Relaxed structures from a DFT study of a vacancy of Bi in free-standing monolayer BiOCl

They can include metastable forms and reference structures, such as a clean host or a free molecule. Learned potentials proposed many of the starting structures, and made any amorphous part.

A slab (Bi49Cl50O50, net moment 1 μB), relaxed in HSE06:
149
Lattice="19.2772 0 0 0 19.2772 0 0 0 21" pbc="T T F"
Cl 19.056 3.843 7.654
Cl 19.059 15.429 7.673
Cl 3.963 19.273 7.709
Cl 0.03 0.003 7.8
Cl 11.582 3.841 7.807
Cl 15.402 3.798 7.811
Cl 3.908 3.922 7.766
Cl 7.741 3.872 7.783
Cl 3.839 7.727 7.773
Cl 7.745 7.722 7.779
Cl 11.589 7.698 7.796
Cl 15.412 7.708 7.802
Cl 19.231 7.717 7.791
Cl 3.834 11.551 7.771
Cl 7.741 11.55 7.779
Cl 11.591 11.576 7.791
Cl 15.412 11.571 7.803
Cl 19.229 11.567 7.794
Cl 3.894 15.347 7.772
Cl 7.735 15.394 7.785
Cl 11.586 15.421 7.814
Cl 15.421 15.473 7.807
Cl 7.73 19.267 7.794
Cl 11.572 19.267 7.829
Cl 15.361 19.264 7.879
Bi 17.459 2.091 9.147
Bi 1.908 1.869 9.184
Bi 5.756 1.917 9.176
Bi 9.629 1.922 9.189
Bi 13.513 1.93 9.202
Bi 1.976 5.794 9.194
Bi 5.788 5.769 9.169
Bi 9.628 5.781 9.185
Bi 13.474 5.79 9.208
Bi 17.349 5.819 9.201
Bi 1.925 9.625 9.189
Bi 5.797 9.631 9.183
Bi 9.641 9.63 9.191
Bi 13.493 9.623 9.212
Bi 17.347 9.623 9.209
Bi 17.346 13.431 9.197
Bi 1.986 13.456 9.177
Bi 5.788 13.496 9.168
Bi 9.624 13.484 9.186
Bi 13.452 13.452 9.196
Bi 17.406 17.153 9.155
Bi 9.626 17.342 9.189
Bi 1.877 17.416 9.19
Bi 5.747 17.354 9.175
Bi 13.525 17.352 9.218
O 2.059 0.003 10.3
O 0.026 2.152 10.282
O 0.006 17.125 10.305
O 7.698 1.923 10.446
O 3.87 1.964 10.447
O 5.804 3.876 10.424
O 9.634 3.855 10.449
O 17.285 3.862 10.442
O 3.874 5.826 10.416
O 7.722 5.795 10.442
O 19.27 5.761 10.429
O 1.921 7.698 10.438
O 5.8 7.728 10.445
O 9.653 7.707 10.447
O 3.847 9.633 10.428
O 7.728 9.634 10.435
O 5.795 11.54 10.444
O 1.921 11.566 10.434
O 9.651 11.56 10.448
O 3.87 13.446 10.416
O 7.717 13.474 10.441
O 19.273 13.507 10.427
O 5.795 15.392 10.428
O 3.859 17.305 10.448
O 7.695 17.34 10.445
O 5.755 19.271 10.427
O 11.541 1.922 10.471
O 15.393 1.871 10.518
O 13.502 3.847 10.468
O 1.982 3.91 10.456
O 11.567 5.768 10.46
O 15.401 5.789 10.474
O 13.483 7.704 10.464
O 17.342 7.708 10.466
O 11.568 9.633 10.465
O 15.413 9.631 10.468
O 19.273 9.631 10.457
O 13.481 11.558 10.46
O 17.341 11.557 10.466
O 11.565 13.494 10.457
O 15.392 13.475 10.473
O 1.97 15.352 10.454
O 9.63 15.41 10.451
O 13.503 15.41 10.472
O 17.282 15.398 10.451
O 11.542 17.339 10.475
O 15.418 17.385 10.527
O 9.61 19.269 10.45
O 13.442 19.272 10.512
O 17.481 0.012 10.772
Bi 0.114 15.398 11.639
Bi 0.092 3.815 11.675
Bi 3.858 3.826 11.721
Bi 7.684 3.848 11.696
Bi 11.527 3.846 11.705
Bi 15.401 3.874 11.701
Bi 0.008 7.682 11.715
Bi 3.877 7.704 11.697
Bi 7.71 7.702 11.702
Bi 11.552 7.704 11.722
Bi 15.413 7.696 11.741
Bi 15.414 11.542 11.74
Bi 0.007 11.552 11.717
Bi 3.874 11.556 11.693
Bi 7.708 11.561 11.701
Bi 11.549 11.552 11.718
Bi 15.35 15.343 11.68
Bi 3.863 15.439 11.715
Bi 7.681 15.419 11.697
Bi 11.515 15.42 11.712
Bi 3.719 19.27 11.683
Bi 7.626 19.272 11.691
Bi 11.446 19.268 11.73
Bi 15.181 0.034 11.776
Cl 18.477 19.217 12.018
Cl 9.63 1.925 13.119
Cl 2.029 2.047 13.065
Cl 5.81 1.958 13.098
Cl 1.942 5.822 13.101
Cl 5.813 5.83 13.101
Cl 9.653 5.78 13.109
Cl 13.502 5.783 13.125
Cl 17.322 5.812 13.107
Cl 1.903 9.642 13.09
Cl 5.788 9.638 13.102
Cl 9.658 9.637 13.114
Cl 13.492 9.639 13.127
Cl 17.357 9.643 13.111
Cl 5.803 13.447 13.1
Cl 1.926 13.464 13.1
Cl 9.649 13.491 13.11
Cl 13.51 13.497 13.127
Cl 17.32 13.463 13.117
Cl 2.002 17.253 13.061
Cl 5.8 17.307 13.099
Cl 9.629 17.332 13.121
Cl 13.49 1.864 13.172
Cl 13.49 17.376 13.18
Cl 17.336 1.955 13.346

A slab (Bi49Cl50O50, net moment 1 μB), relaxed in HSE06:
149
Lattice="19.2772 0 0 0 19.2772 0 0 0 21" pbc="T T F"
Cl 0.22 3.84 7.704
Cl 19.242 0.084 7.837
Cl 3.828 15.441 7.793
Cl 15.436 19.09 7.751
Cl 3.853 3.796 7.873
Cl 7.706 3.819 7.918
Cl 11.535 3.861 7.899
Cl 15.35 3.916 7.868
Cl 0.015 7.74 7.891
Cl 3.871 7.729 7.895
Cl 7.706 7.701 7.912
Cl 11.544 7.728 7.898
Cl 15.41 7.739 7.897
Cl 0.002 11.539 7.913
Cl 3.853 11.533 7.898
Cl 7.706 11.572 7.916
Cl 11.564 11.579 7.909
Cl 15.45 11.576 7.911
Cl 11.546 15.408 7.897
Cl 15.472 15.43 7.887
Cl 0.133 15.455 7.856
Cl 7.713 15.45 7.908
Cl 3.89 19.252 7.894
Cl 7.712 19.26 7.933
Cl 11.544 19.252 7.898
Bi 2.082 17.093 9.042
Bi 1.808 2.148 9.12
Bi 17.179 17.463 9.198
Bi 5.729 1.898 9.335
Bi 9.618 1.926 9.305
Bi 17.397 1.872 9.272
Bi 13.486 1.954 9.316
Bi 5.771 5.767 9.328
Bi 9.637 5.784 9.295
Bi 13.494 5.777 9.274
Bi 17.319 5.792 9.321
Bi 1.928 5.86 9.302
Bi 1.937 9.626 9.315
Bi 5.783 9.627 9.312
Bi 9.627 9.641 9.305
Bi 13.486 9.634 9.295
Bi 17.356 9.647 9.302
Bi 1.924 13.405 9.338
Bi 9.644 13.49 9.306
Bi 13.503 13.504 9.314
Bi 17.358 13.506 9.34
Bi 9.639 17.34 9.309
Bi 5.825 17.365 9.343
Bi 13.437 17.351 9.296
Bi 5.784 13.483 9.351
O 0.007 2.099 10.348
O 17.176 0.012 10.375
O 1.967 3.881 10.478
O 13.462 3.869 10.53
O 17.31 3.881 10.548
O 0.005 5.776 10.527
O 15.405 5.813 10.53
O 3.847 13.435 10.549
O 1.96 15.405 10.466
O 5.796 15.444 10.549
O 15.406 17.311 10.505
O 3.79 17.394 10.528
O 0.289 17.532 10.479
O 13.511 19.268 10.537
O 9.659 0.001 10.575
O 3.799 1.83 10.573
O 7.713 1.905 10.581
O 11.58 1.929 10.557
O 15.388 1.963 10.556
O 5.762 3.814 10.558
O 9.625 3.849 10.565
O 3.857 5.81 10.554
O 7.698 5.759 10.569
O 11.549 5.791 10.553
O 1.93 7.717 10.576
O 5.799 7.701 10.567
O 9.626 7.708 10.554
O 13.479 7.726 10.552
O 17.338 7.695 10.555
O 3.871 9.636 10.571
O 7.714 9.636 10.576
O 19.266 9.619 10.572
O 11.561 9.651 10.554
O 15.419 9.651 10.563
O 1.915 11.529 10.591
O 5.797 11.561 10.578
O 9.632 11.571 10.569
O 13.507 11.577 10.565
O 17.361 11.568 10.571
O 0.016 13.48 10.609
O 7.701 13.494 10.577
O 11.567 13.483 10.557
O 15.458 13.502 10.55
O 9.629 15.41 10.569
O 13.472 15.414 10.553
O 17.425 15.457 10.562
O 11.563 17.344 10.57
O 7.73 17.364 10.584
O 5.792 19.258 10.642
O 0.768 18.642 10.992
Bi 7.807 0.001 11.849
Bi 11.631 0.009 11.818
Bi 15.547 0.048 11.792
Bi 19.239 3.71 11.787
Bi 3.772 3.792 11.82
Bi 15.446 3.835 11.822
Bi 7.71 3.86 11.798
Bi 11.575 3.867 11.814
Bi 19.262 7.648 11.824
Bi 3.869 7.681 11.84
Bi 7.711 7.709 11.83
Bi 11.564 7.706 11.807
Bi 15.404 7.702 11.815
Bi 0.002 11.496 11.844
Bi 3.884 11.564 11.831
Bi 7.72 11.552 11.846
Bi 11.56 11.566 11.821
Bi 15.404 11.554 11.799
Bi 7.703 15.397 11.814
Bi 11.583 15.412 11.83
Bi 15.449 15.487 11.825
Bi 3.988 0.016 11.944
Bi 19.202 15.355 11.915
Bi 3.755 15.498 11.852
Cl 1.982 2.01 13.128
Cl 17.26 2.029 13.143
Cl 17.295 17.237 13.144
Cl 9.643 1.919 13.229
Cl 13.473 1.946 13.209
Cl 1.959 5.779 13.185
Cl 5.781 5.782 13.215
Cl 9.621 5.771 13.212
Cl 13.455 5.82 13.206
Cl 17.324 5.806 13.203
Cl 1.91 9.625 13.229
Cl 5.809 9.633 13.231
Cl 9.637 9.642 13.225
Cl 17.344 9.637 13.221
Cl 13.499 9.66 13.211
Cl 1.915 13.53 13.202
Cl 5.794 13.477 13.219
Cl 9.634 13.485 13.223
Cl 13.493 13.494 13.212
Cl 13.502 17.303 13.193
Cl 5.712 17.405 13.233
Cl 9.647 17.357 13.23
Cl 5.665 1.797 13.274
Cl 17.482 13.612 13.257
Cl 2.111 17.133 13.296

A slab (Bi49Cl50O50, charge -1, net moment 2 μB), relaxed in HSE06:
149
Lattice="19.2772 0 0 0 19.2772 0 0 0 21" pbc="T T F"
Cl 0.004 0.003 7.837
Cl 3.971 0.004 7.798
Cl 15.304 0 7.797
Cl 0.004 3.97 7.798
Cl 0 15.303 7.795
Cl 7.727 0.001 7.88
Cl 11.548 0.001 7.88
Cl 3.898 3.896 7.868
Cl 7.724 3.86 7.869
Cl 11.551 3.861 7.868
Cl 15.377 3.9 7.865
Cl 0.001 7.727 7.88
Cl 3.862 7.723 7.869
Cl 7.719 7.718 7.858
Cl 11.557 7.719 7.858
Cl 15.417 7.725 7.868
Cl 0.001 11.549 7.88
Cl 3.862 11.551 7.868
Cl 7.72 11.557 7.858
Cl 11.557 11.557 7.858
Cl 15.416 11.551 7.868
Cl 3.902 15.378 7.865
Cl 7.726 15.418 7.868
Cl 11.551 15.417 7.868
Cl 15.378 15.379 7.865
Bi 1.886 1.885 9.314
Bi 5.761 1.917 9.293
Bi 9.639 1.92 9.29
Bi 13.518 1.918 9.292
Bi 17.391 1.887 9.31
Bi 1.917 5.76 9.293
Bi 5.772 5.773 9.28
Bi 9.639 5.781 9.276
Bi 13.506 5.773 9.28
Bi 17.361 5.761 9.293
Bi 1.92 9.639 9.29
Bi 5.781 9.639 9.276
Bi 9.639 9.639 9.266
Bi 13.498 9.639 9.276
Bi 17.359 9.639 9.29
Bi 1.917 13.518 9.292
Bi 5.773 13.505 9.279
Bi 9.639 13.497 9.276
Bi 13.507 13.506 9.279
Bi 17.362 13.519 9.292
Bi 1.888 17.391 9.309
Bi 5.761 17.36 9.293
Bi 9.64 17.358 9.29
Bi 13.519 17.361 9.292
Bi 17.394 17.393 9.309
O 2.076 -0.001 10.393
O 17.203 0.002 10.392
O 0 2.076 10.394
O 0.003 17.201 10.391
O 5.768 0.001 10.535
O 9.639 0 10.544
O 13.51 0 10.534
O 7.709 1.924 10.541
O 11.569 1.924 10.54
O 3.861 1.964 10.544
O 15.416 1.964 10.544
O 1.964 3.861 10.544
O 5.807 3.862 10.529
O 9.639 3.851 10.53
O 13.471 3.863 10.528
O 17.314 3.862 10.544
O 0.001 5.768 10.535
O 3.862 5.806 10.529
O 7.717 5.794 10.535
O 11.56 5.795 10.535
O 15.416 5.807 10.528
O 1.925 7.708 10.54
O 5.794 7.717 10.535
O 9.639 7.713 10.529
O 13.484 7.717 10.535
O 17.354 7.708 10.54
O 0.001 9.639 10.544
O 3.851 9.638 10.53
O 7.713 9.639 10.528
O 11.565 9.639 10.528
O 15.428 9.639 10.529
O 1.925 11.569 10.54
O 5.795 11.56 10.534
O 9.639 11.564 10.528
O 13.484 11.56 10.535
O 17.354 11.569 10.54
O 0.001 13.51 10.533
O 3.863 13.471 10.528
O 7.718 13.483 10.535
O 11.56 13.484 10.535
O 15.416 13.471 10.528
O 1.964 15.416 10.544
O 5.808 15.415 10.527
O 9.639 15.427 10.53
O 13.471 15.415 10.528
O 17.315 15.417 10.542
O 3.862 17.313 10.544
O 15.417 17.315 10.542
O 7.708 17.354 10.54
O 11.569 17.353 10.54
Bi 3.721 -0.001 11.789
Bi 7.684 0 11.795
Bi 11.595 0 11.795
Bi 15.559 0 11.787
Bi 0 3.72 11.79
Bi 3.835 3.835 11.821
Bi 15.443 3.834 11.82
Bi 7.702 3.852 11.789
Bi 11.576 3.851 11.789
Bi 0.001 7.683 11.795
Bi 3.852 7.702 11.789
Bi 7.71 7.709 11.783
Bi 11.569 7.71 11.783
Bi 15.427 7.702 11.789
Bi 0.001 11.595 11.795
Bi 3.852 11.576 11.789
Bi 7.71 11.568 11.783
Bi 11.569 11.568 11.783
Bi 15.427 11.576 11.788
Bi 3.835 15.442 11.82
Bi 7.702 15.426 11.789
Bi 11.577 15.426 11.788
Bi 15.444 15.443 11.819
Bi 0.001 15.558 11.788
Cl 9.639 1.931 13.198
Cl 2.035 2.036 13.173
Cl 5.819 1.962 13.202
Cl 13.458 1.962 13.201
Cl 17.242 2.037 13.174
Cl 1.962 5.819 13.201
Cl 5.818 5.817 13.205
Cl 9.639 5.8 13.199
Cl 13.459 5.818 13.204
Cl 17.317 5.819 13.201
Cl 1.932 9.639 13.197
Cl 5.801 9.638 13.199
Cl 9.639 9.638 13.198
Cl 13.478 9.639 13.199
Cl 17.347 9.639 13.197
Cl 1.963 13.458 13.201
Cl 5.819 13.459 13.204
Cl 9.639 13.478 13.199
Cl 13.46 13.46 13.204
Cl 17.316 13.459 13.2
Cl 2.037 17.24 13.174
Cl 17.243 17.243 13.172
Cl 5.819 17.317 13.201
Cl 9.639 17.347 13.198
Cl 13.459 17.316 13.2

A slab (Bi49Cl50O50, charge -1), relaxed in HSE06:
149
Lattice="19.2772 0 0 0 19.2772 0 0 0 21" pbc="T T F"
Cl 0.219 3.833 7.688
Cl 19.133 0.06 7.762
Cl 0.012 15.309 7.805
Cl 4.003 15.332 7.797
Cl 15.317 19.249 7.785
Cl 11.535 0 7.896
Cl 3.835 3.773 7.864
Cl 7.683 3.809 7.906
Cl 11.518 3.871 7.888
Cl 15.336 3.929 7.857
Cl 0.022 7.733 7.871
Cl 3.875 7.71 7.878
Cl 7.696 7.683 7.898
Cl 11.527 7.713 7.885
Cl 15.409 7.735 7.883
Cl 0.016 11.542 7.887
Cl 3.883 11.532 7.884
Cl 7.723 11.553 7.894
Cl 11.552 11.558 7.893
Cl 15.426 11.552 7.894
Cl 7.745 15.436 7.892
Cl 11.549 15.418 7.889
Cl 15.393 15.399 7.879
Cl 3.797 19.199 7.896
Cl 7.721 19.274 7.909
Bi 1.772 2.141 9.143
Bi 2.116 17.169 9.062
Bi 17.328 17.487 9.233
Bi 5.74 1.904 9.342
Bi 9.629 1.922 9.306
Bi 13.5 1.945 9.306
Bi 17.359 1.886 9.263
Bi 5.763 5.771 9.327
Bi 9.636 5.786 9.298
Bi 13.49 5.787 9.284
Bi 17.317 5.81 9.328
Bi 1.919 5.863 9.3
Bi 1.929 9.641 9.314
Bi 5.783 9.635 9.311
Bi 9.635 9.643 9.304
Bi 13.498 9.655 9.301
Bi 17.353 9.669 9.304
Bi 1.908 13.439 9.309
Bi 5.784 13.487 9.317
Bi 9.662 13.489 9.308
Bi 13.535 13.523 9.309
Bi 17.4 13.565 9.317
Bi 5.845 17.329 9.319
Bi 9.674 17.341 9.308
Bi 13.511 17.358 9.302
O 19.256 2.11 10.349
O 17.177 0.045 10.376
O 1.96 3.874 10.471
O 13.459 3.887 10.539
O 0.004 5.786 10.525
O 15.404 5.829 10.533
O 3.866 13.46 10.541
O 15.448 13.503 10.549
O 1.953 15.416 10.493
O 5.824 15.434 10.54
O 13.483 15.421 10.55
O 17.41 15.477 10.548
O 15.425 17.337 10.535
O 19.242 17.338 10.508
O 3.837 17.363 10.474
O 1.043 18.284 10.546
O 9.659 0.003 10.574
O 13.518 0.007 10.552
O 3.784 1.812 10.569
O 7.701 1.902 10.574
O 11.571 1.934 10.564
O 15.384 1.983 10.561
O 5.75 3.798 10.554
O 9.616 3.85 10.568
O 17.297 3.901 10.556
O 3.85 5.803 10.553
O 7.686 5.752 10.57
O 11.54 5.794 10.554
O 1.93 7.72 10.567
O 5.794 7.697 10.561
O 9.617 7.702 10.556
O 13.475 7.73 10.56
O 17.344 7.708 10.555
O 0 9.634 10.562
O 3.869 9.631 10.562
O 7.714 9.633 10.573
O 11.556 9.644 10.555
O 15.424 9.648 10.554
O 1.933 11.549 10.566
O 5.803 11.554 10.571
O 9.637 11.563 10.563
O 13.502 11.57 10.562
O 17.363 11.569 10.561
O 0.026 13.483 10.561
O 7.729 13.492 10.579
O 11.571 13.487 10.562
O 9.647 15.418 10.565
O 7.74 17.359 10.577
O 11.578 17.356 10.57
O 5.789 19.252 10.633
Bi 11.633 0.009 11.819
Bi 15.544 0.033 11.781
Bi 19.21 3.718 11.792
Bi 3.756 3.792 11.813
Bi 7.711 3.861 11.795
Bi 11.576 3.863 11.811
Bi 15.431 3.851 11.826
Bi 3.863 7.69 11.833
Bi 7.709 7.712 11.826
Bi 11.564 7.715 11.809
Bi 15.402 7.726 11.814
Bi 19.261 7.679 11.815
Bi 3.872 11.568 11.819
Bi 7.723 11.557 11.83
Bi 11.581 11.574 11.815
Bi 15.436 11.598 11.803
Bi 19.27 11.572 11.82
Bi 3.797 15.449 11.821
Bi 7.736 15.389 11.807
Bi 11.615 15.422 11.82
Bi 15.507 15.486 11.825
Bi 7.799 19.263 11.835
Bi 3.986 0.009 11.915
Bi 0.041 15.543 11.864
Cl 1.971 2.001 13.129
Cl 9.622 1.923 13.242
Cl 13.461 1.966 13.228
Cl 17.267 2.069 13.17
Cl 1.964 5.773 13.191
Cl 5.77 5.764 13.224
Cl 9.598 5.764 13.226
Cl 13.446 5.829 13.226
Cl 17.329 5.822 13.217
Cl 1.936 9.625 13.225
Cl 5.803 9.621 13.24
Cl 9.624 9.627 13.236
Cl 13.483 9.642 13.225
Cl 17.35 9.636 13.22
Cl 1.982 13.482 13.196
Cl 5.797 13.488 13.225
Cl 9.635 13.488 13.238
Cl 13.479 13.478 13.224
Cl 17.372 13.5 13.214
Cl 17.276 17.227 13.211
Cl 13.487 17.322 13.214
Cl 5.704 17.4 13.234
Cl 9.643 17.363 13.244
Cl 5.626 1.759 13.283
Cl 2.051 17.066 13.312

A slab (Bi49Cl50O50, charge -2, net moment 1 μB), relaxed in HSE06:
149
Lattice="19.2772 0 0 0 19.2772 0 0 0 21" pbc="T T F"
Cl 0.062 0.004 7.794
Cl 3.991 0.007 7.779
Cl 15.384 3.902 7.836
Cl 19.21 3.953 7.755
Cl 19.208 15.341 7.755
Cl 15.382 15.386 7.837
Cl 7.748 0.006 7.871
Cl 11.563 0.007 7.871
Cl 15.468 0.007 7.933
Cl 3.919 3.916 7.852
Cl 7.744 3.875 7.863
Cl 11.56 3.862 7.866
Cl 3.866 7.737 7.866
Cl 7.731 7.726 7.86
Cl 11.566 7.724 7.865
Cl 15.412 7.743 7.866
Cl 19.269 7.747 7.869
Cl 15.414 11.548 7.866
Cl 19.27 11.542 7.87
Cl 3.865 11.554 7.866
Cl 7.733 11.565 7.86
Cl 11.565 11.567 7.865
Cl 3.919 15.374 7.852
Cl 7.744 15.416 7.863
Cl 11.561 15.428 7.866
Bi 17.423 2.081 9.206
Bi 17.425 17.21 9.204
Bi 1.881 1.872 9.291
Bi 5.755 1.926 9.293
Bi 9.638 1.929 9.295
Bi 13.516 1.944 9.312
Bi 1.929 5.775 9.316
Bi 5.775 5.777 9.287
Bi 9.639 5.788 9.292
Bi 13.508 5.793 9.305
Bi 17.363 5.832 9.306
Bi 1.923 9.646 9.308
Bi 5.784 9.645 9.294
Bi 9.645 9.646 9.291
Bi 13.499 9.645 9.307
Bi 17.359 9.646 9.319
Bi 1.93 13.515 9.316
Bi 5.775 13.514 9.287
Bi 9.639 13.501 9.292
Bi 13.507 13.499 9.307
Bi 17.36 13.459 9.306
Bi 13.515 17.347 9.312
Bi 1.882 17.421 9.289
Bi 5.756 17.365 9.294
Bi 9.638 17.362 9.295
O 17.228 0.007 10.3
O 2.075 0.007 10.396
O 19.26 2.082 10.378
O 19.26 17.209 10.376
O 5.767 0.007 10.541
O 7.714 1.931 10.549
O 15.429 1.954 10.537
O 5.809 3.877 10.537
O 9.649 3.86 10.546
O 13.482 3.864 10.54
O 17.315 3.898 10.521
O 0.001 5.792 10.541
O 3.868 5.813 10.537
O 7.727 5.796 10.546
O 15.412 5.824 10.545
O 5.797 7.727 10.549
O 9.646 7.719 10.545
O 3.86 9.646 10.547
O 7.723 9.645 10.543
O 9.646 11.572 10.544
O 0 13.501 10.542
O 3.867 13.476 10.535
O 7.727 13.495 10.547
O 15.412 13.465 10.545
O 5.809 15.413 10.537
O 9.649 15.431 10.546
O 13.481 15.426 10.539
O 17.313 15.393 10.521
O 15.426 17.337 10.538
O 7.714 17.36 10.548
O 9.641 0.007 10.553
O 13.511 0.007 10.563
O 11.574 1.928 10.552
O 3.874 1.968 10.552
O 1.96 3.878 10.555
O 11.565 5.79 10.557
O 1.932 7.714 10.556
O 13.482 7.725 10.559
O 17.353 7.727 10.571
O 0.009 9.644 10.565
O 11.562 9.645 10.555
O 15.417 9.646 10.559
O 1.931 11.577 10.556
O 5.798 11.565 10.55
O 13.481 11.566 10.561
O 17.354 11.563 10.571
O 11.565 13.5 10.557
O 1.96 15.411 10.555
O 3.874 17.323 10.553
O 11.574 17.364 10.554
Bi 3.727 0.007 11.777
Bi 7.67 0.007 11.797
Bi 11.553 0.007 11.804
Bi 15.427 0.008 11.813
Bi 0.024 3.716 11.791
Bi 3.835 3.836 11.819
Bi 15.459 3.831 11.819
Bi 7.697 3.857 11.796
Bi 11.567 3.869 11.795
Bi 0.014 7.688 11.818
Bi 3.864 7.71 11.804
Bi 7.713 7.715 11.798
Bi 11.563 7.719 11.811
Bi 15.419 7.708 11.822
Bi 0.012 11.604 11.818
Bi 3.865 11.581 11.803
Bi 7.712 11.576 11.798
Bi 11.564 11.571 11.812
Bi 15.417 11.584 11.822
Bi 7.698 15.433 11.796
Bi 11.566 15.423 11.795
Bi 3.835 15.456 11.82
Bi 15.46 15.464 11.82
Bi 0.025 15.572 11.789
Cl 17.262 17.274 13.149
Cl 9.652 1.929 13.229
Cl 13.528 1.911 13.227
Cl 5.826 1.967 13.228
Cl 17.264 2.02 13.154
Cl 2.011 2.051 13.185
Cl 1.958 5.828 13.23
Cl 5.824 5.824 13.232
Cl 9.651 5.793 13.233
Cl 13.47 5.81 13.238
Cl 17.316 5.817 13.223
Cl 1.941 9.644 13.23
Cl 5.804 9.646 13.232
Cl 9.644 9.645 13.239
Cl 13.473 9.646 13.245
Cl 17.349 9.645 13.238
Cl 1.956 13.465 13.229
Cl 5.824 13.467 13.233
Cl 9.65 13.499 13.233
Cl 13.47 13.477 13.238
Cl 17.318 13.473 13.223
Cl 2.013 17.237 13.186
Cl 5.824 17.322 13.228
Cl 9.654 17.362 13.23
Cl 13.528 17.38 13.228

A slab (Bi49Cl50O50, charge -1, net moment 2 μB), relaxed in HSE06:
149
Lattice="19.2772 0 0 0 19.2772 0 0 0 21" pbc="T T F"
Cl 3.982 -0.001 7.803
Cl 19.212 3.945 7.773
Cl 19.211 15.333 7.774
Cl 0.065 19.275 7.816
Cl 7.74 -0.001 7.889
Cl 11.561 0 7.89
Cl 3.909 3.901 7.873
Cl 7.736 3.865 7.881
Cl 11.557 3.855 7.884
Cl 15.385 3.895 7.853
Cl 3.863 7.729 7.881
Cl 7.727 7.718 7.874
Cl 11.561 7.715 7.88
Cl 15.408 7.735 7.881
Cl 19.267 7.74 7.884
Cl 3.862 11.55 7.881
Cl 15.408 11.542 7.881
Cl 19.267 11.537 7.885
Cl 7.728 11.56 7.876
Cl 11.561 11.562 7.881
Cl 3.909 15.374 7.874
Cl 7.736 15.413 7.882
Cl 11.557 15.422 7.885
Cl 15.384 15.382 7.854
Cl 15.482 -0.002 7.955
Bi 17.416 2.079 9.206
Bi 17.42 17.199 9.205
Bi 1.874 1.868 9.296
Bi 5.752 1.921 9.296
Bi 9.634 1.922 9.296
Bi 13.509 1.94 9.314
Bi 1.925 5.772 9.313
Bi 5.771 5.773 9.286
Bi 9.634 5.784 9.29
Bi 13.502 5.79 9.304
Bi 17.358 5.829 9.304
Bi 1.92 9.64 9.304
Bi 5.78 9.639 9.29
Bi 9.639 9.639 9.288
Bi 13.494 9.639 9.303
Bi 17.356 9.639 9.315
Bi 17.358 13.448 9.306
Bi 1.926 13.506 9.314
Bi 5.771 13.505 9.288
Bi 9.634 13.493 9.291
Bi 13.503 13.489 9.306
Bi 13.51 17.337 9.314
Bi 1.877 17.41 9.296
Bi 5.752 17.356 9.298
Bi 9.634 17.354 9.297
O 17.212 -0.001 10.276
O 2.068 0.001 10.398
O 19.254 2.076 10.383
O 19.254 17.201 10.384
O 5.764 0 10.54
O 7.709 1.926 10.549
O 15.426 1.952 10.534
O 9.644 3.849 10.545
O 5.803 3.864 10.536
O 13.478 3.854 10.537
O 17.311 3.89 10.52
O 3.863 5.809 10.538
O 7.721 5.793 10.548
O 15.408 5.822 10.546
O 19.275 5.789 10.543
O 5.794 7.716 10.549
O 9.641 7.709 10.545
O 7.718 9.639 10.547
O 9.641 11.568 10.545
O 3.863 13.468 10.54
O 7.722 13.485 10.55
O 15.408 13.454 10.547
O 19.275 13.488 10.545
O 5.804 15.413 10.537
O 9.644 15.429 10.546
O 13.477 15.422 10.539
O 17.31 15.387 10.521
O 15.425 17.325 10.536
O 7.709 17.351 10.55
O 9.636 0 10.551
O 13.509 0.001 10.559
O 11.57 1.923 10.552
O 3.869 1.961 10.552
O 1.954 3.865 10.551
O 11.56 5.788 10.558
O 1.929 7.707 10.556
O 13.477 7.716 10.559
O 17.349 7.72 10.57
O 0.006 9.639 10.566
O 3.858 9.64 10.55
O 11.557 9.639 10.558
O 15.412 9.639 10.561
O 1.929 11.571 10.557
O 5.793 11.561 10.55
O 13.476 11.561 10.561
O 17.35 11.557 10.571
O 11.56 13.489 10.56
O 1.954 15.411 10.553
O 3.869 17.316 10.554
O 11.57 17.354 10.553
Bi 3.722 0.002 11.783
Bi 7.667 0.001 11.803
Bi 11.551 0 11.807
Bi 15.424 0.001 11.813
Bi 0.019 3.713 11.794
Bi 3.832 3.83 11.821
Bi 7.693 3.849 11.8
Bi 15.454 3.824 11.82
Bi 11.562 3.861 11.797
Bi 0.01 7.683 11.817
Bi 3.86 7.704 11.803
Bi 7.708 7.707 11.798
Bi 11.558 7.712 11.81
Bi 15.414 7.702 11.821
Bi 0.01 11.596 11.818
Bi 3.861 11.574 11.804
Bi 7.708 11.57 11.799
Bi 11.559 11.566 11.811
Bi 15.414 11.576 11.822
Bi 7.694 15.428 11.801
Bi 11.562 15.417 11.799
Bi 3.831 15.45 11.824
Bi 15.455 15.456 11.821
Bi 0.022 15.564 11.794
Cl 17.263 2.007 13.127
Cl 17.259 17.269 13.13
Cl 9.65 1.922 13.214
Cl 13.526 1.904 13.21
Cl 2.004 2.046 13.17
Cl 5.817 1.96 13.213
Cl 1.952 5.816 13.211
Cl 5.818 5.813 13.215
Cl 9.646 5.784 13.217
Cl 13.468 5.803 13.22
Cl 17.315 5.808 13.204
Cl 1.939 9.638 13.214
Cl 5.8 9.638 13.215
Cl 9.64 9.638 13.221
Cl 13.469 9.639 13.227
Cl 17.344 9.638 13.22
Cl 1.951 13.461 13.213
Cl 5.819 13.463 13.216
Cl 9.647 13.492 13.218
Cl 13.467 13.471 13.222
Cl 17.315 13.468 13.205
Cl 2.004 17.232 13.171
Cl 5.817 17.316 13.215
Cl 9.651 17.356 13.215
Cl 13.527 17.373 13.211
